Relaxed structures: Im-3m Na(110) on Fm-3m ScAs(100)

12 cells of Na(110) on 10 of ScAs(100), with [1-11] along [010]; the film is strained by +1.5% and −0.8% in the plane and −0.4% along its normal. The learned potential PET-MAD placed the film on the substrate, for up to three pairs of terminations. DFT then relaxed up to 6 Å on each side of the interface, with the rest of the substrate held and the rest of the film rigid, and the same atoms of each slab alone.

The interface (As50Na48Sc50), relaxed in r2SCAN+rVV10:
148
Lattice="-7.7361 7.7361 0 -11.6041 -7.7361 0 0 0 35.84" pbc="T T F"
As -13.536 -5.8 6.616
As -9.668 -5.8 6.616
As -17.404 -1.932 6.616
As -13.536 -1.932 6.616
As -9.668 -1.932 6.616
As -5.8 -1.932 6.616
As -13.536 1.936 6.616
As -9.668 1.936 6.616
As -5.8 1.936 6.616
As -9.668 5.804 6.616
Sc -11.606 -7.731 6.797
Sc -15.474 -3.863 6.797
Sc -11.606 -3.863 6.797
Sc -7.738 -3.863 6.797
Sc -15.474 0.005 6.797
Sc -11.606 0.005 6.797
Sc -7.738 0.005 6.797
Sc -3.87 0.005 6.797
Sc -11.606 3.873 6.797
Sc -7.738 3.873 6.797
Sc -13.538 -5.8 9.414
Sc -9.67 -5.8 9.414
As -11.605 -3.867 9.436
As -7.737 -3.867 9.436
Sc -17.406 -1.932 9.414
Sc -13.538 -1.932 9.414
Sc -9.67 -1.932 9.414
Sc -5.802 -1.932 9.414
As -15.473 0.001 9.436
As -11.605 0.001 9.436
As -7.737 0.001 9.436
As -3.869 0.001 9.436
As -0.001 0.001 9.436
Sc -13.538 1.936 9.414
Sc -9.67 1.936 9.414
Sc -5.802 1.936 9.414
As -11.605 3.869 9.436
As -7.737 3.869 9.436
As -3.869 3.869 9.436
Sc -9.67 5.804 9.414
As -9.67 -5.802 12.154
Sc -11.604 -3.868 12.154
Sc -7.736 -3.868 12.154
As -13.538 -1.934 12.154
As -9.67 -1.934 12.154
As -5.802 -1.934 12.154
Sc -15.472 0 12.154
Sc -11.604 0 12.154
Sc -7.736 0 12.154
Sc -3.868 0 12.154
Sc 0 0 12.154
As -13.538 1.934 12.154
As -9.67 1.934 12.154
As -5.802 1.934 12.154
As -1.934 1.934 12.154
Sc -11.604 3.868 12.154
Sc -7.736 3.868 12.154
Sc -3.868 3.868 12.154
As -9.67 5.802 12.154
As -5.802 5.802 12.154
Sc -9.674 -1.939 14.849
Sc -5.802 -1.935 14.841
As -7.734 0.007 14.85
As -11.607 3.859 14.85
As -11.603 -7.732 14.89
Sc -13.537 -5.8 14.873
Sc -9.674 -5.81 14.87
As -11.606 -3.876 14.887
As -7.739 -3.881 14.859
Sc -13.539 -1.936 14.874
As -15.474 -0.001 14.89
As -11.606 0.002 14.864
As -3.868 0.009 14.866
Sc -13.543 1.926 14.86
Sc -9.67 1.934 14.854
Sc -5.8 1.94 14.862
As -7.735 3.864 14.871
As -3.868 3.865 14.893
Sc -9.669 5.804 14.855
Sc -5.803 5.801 14.875
Sc -7.736 -3.847 17.435
Sc -11.565 0.003 17.444
Sc -7.723 -0.021 17.418
Sc -3.873 -0.026 17.448
Sc -11.627 3.878 17.419
Sc -11.599 -3.853 17.485
Sc -15.454 0.001 17.488
Sc -7.778 3.86 17.457
Sc -3.88 3.865 17.492
Sc -7.743 7.719 17.491
As -9.654 -1.928 17.681
As -5.806 -1.938 17.658
As -9.692 5.787 17.701
As -13.521 -1.916 17.793
As -9.671 1.929 17.802
As -5.815 5.785 17.804
As -9.662 -5.804 17.901
As -13.528 1.941 17.856
As -5.819 1.924 17.885
As -1.942 1.931 17.889
Na -11.62 -5.742 20.396
Na -13.039 0.103 20.392
Na -3.931 1.517 20.403
Na -15.371 2.467 20.41
Na -6.231 3.969 20.386
Na -13.952 -3.065 20.498
Na -9.963 -2.265 20.52
Na -5.761 -1.892 20.519
Na -17.026 -0.591 20.458
Na -8.212 1.081 20.465
Na -10.878 2.973 20.49
Na -9.343 6.295 20.523
Na -10.512 0.42 23.291
Na -6.164 1.023 23.343
Na -13.095 2.996 23.318
Na -8.732 3.611 23.316
Na -9.536 -5.348 23.376
Na -12.065 -2.798 23.412
Na -7.88 -2.132 23.383
Na -3.658 -1.581 23.391
Na -14.74 -0.219 23.385
Na -2.035 1.664 23.385
Na -4.57 4.259 23.4
Na -7.232 6.852 23.412
Na -11.576 -5.711 26.296
Na -14.155 -3.132 26.296
Na -9.964 -2.487 26.296
Na -5.774 -1.843 26.296
Na -16.734 -0.553 26.296
Na -12.543 0.091 26.296
Na -8.353 0.736 26.296
Na -4.162 1.381 26.296
Na -15.122 2.67 26.296
Na -10.931 3.315 26.296
Na -6.741 3.959 26.296
Na -9.32 6.538 26.296
Na -9.481 -5.384 29.239
Na -12.06 -2.806 29.239
Na -7.869 -2.161 29.239
Na -3.679 -1.516 29.239
Na -14.638 -0.227 29.239
Na -10.448 0.418 29.239
Na -6.257 1.062 29.239
Na -2.067 1.707 29.239
Na -13.027 2.996 29.239
Na -8.836 3.641 29.239
Na -4.646 4.286 29.239
Na -7.224 6.864 29.239

The strained slab of Im-3m Na(110) alone (Na48), relaxed in r2SCAN+rVV10:
48
Lattice="-7.7361 7.7361 0 -11.6041 -7.7361 0 0 0 22.4" pbc="T T F"
Na -11.581 -5.702 6.784
Na -14.159 -3.123 6.784
Na -9.969 -2.478 6.784
Na -5.779 -1.834 6.784
Na -16.738 -0.544 6.784
Na -12.548 0.101 6.784
Na -8.357 0.745 6.784
Na -4.167 1.39 6.784
Na -15.126 2.679 6.784
Na -10.936 3.324 6.784
Na -6.746 3.969 6.784
Na -9.324 6.547 6.784
Na -9.486 -5.379 9.73
Na -12.064 -2.8 9.73
Na -7.874 -2.156 9.73
Na -3.683 -1.511 9.73
Na -14.643 -0.222 9.73
Na -10.453 0.423 9.73
Na -6.262 1.067 9.73
Na -2.072 1.712 9.73
Na -13.031 3.002 9.73
Na -8.841 3.646 9.73
Na -4.65 4.291 9.73
Na -7.229 6.87 9.73
Na -11.58 -5.707 12.673
Na -14.158 -3.128 12.673
Na -9.968 -2.484 12.673
Na -5.778 -1.839 12.673
Na -16.737 -0.55 12.673
Na -12.547 0.095 12.673
Na -8.356 0.74 12.673
Na -4.166 1.385 12.673
Na -15.125 2.674 12.673
Na -10.935 3.318 12.673
Na -6.745 3.963 12.673
Na -9.323 6.542 12.673
Na -9.484 -5.381 15.616
Na -12.063 -2.802 15.616
Na -7.873 -2.157 15.616
Na -3.682 -1.512 15.616
Na -14.642 -0.223 15.616
Na -10.451 0.422 15.616
Na -6.261 1.066 15.616
Na -2.071 1.711 15.616
Na -13.03 3 15.616
Na -8.839 3.645 15.616
Na -4.649 4.29 15.616
Na -7.228 6.868 15.616
